Relaxed crystal structures

Pd3Sn (Pm-3m), relaxed in LDA:
{"group": "Pm-3m", "cell": {"a": 3.938}, "sites": [["Pd", "3c", 0, 0.5, 0.5], ["Sn", "1a", 0, 0, 0]]}
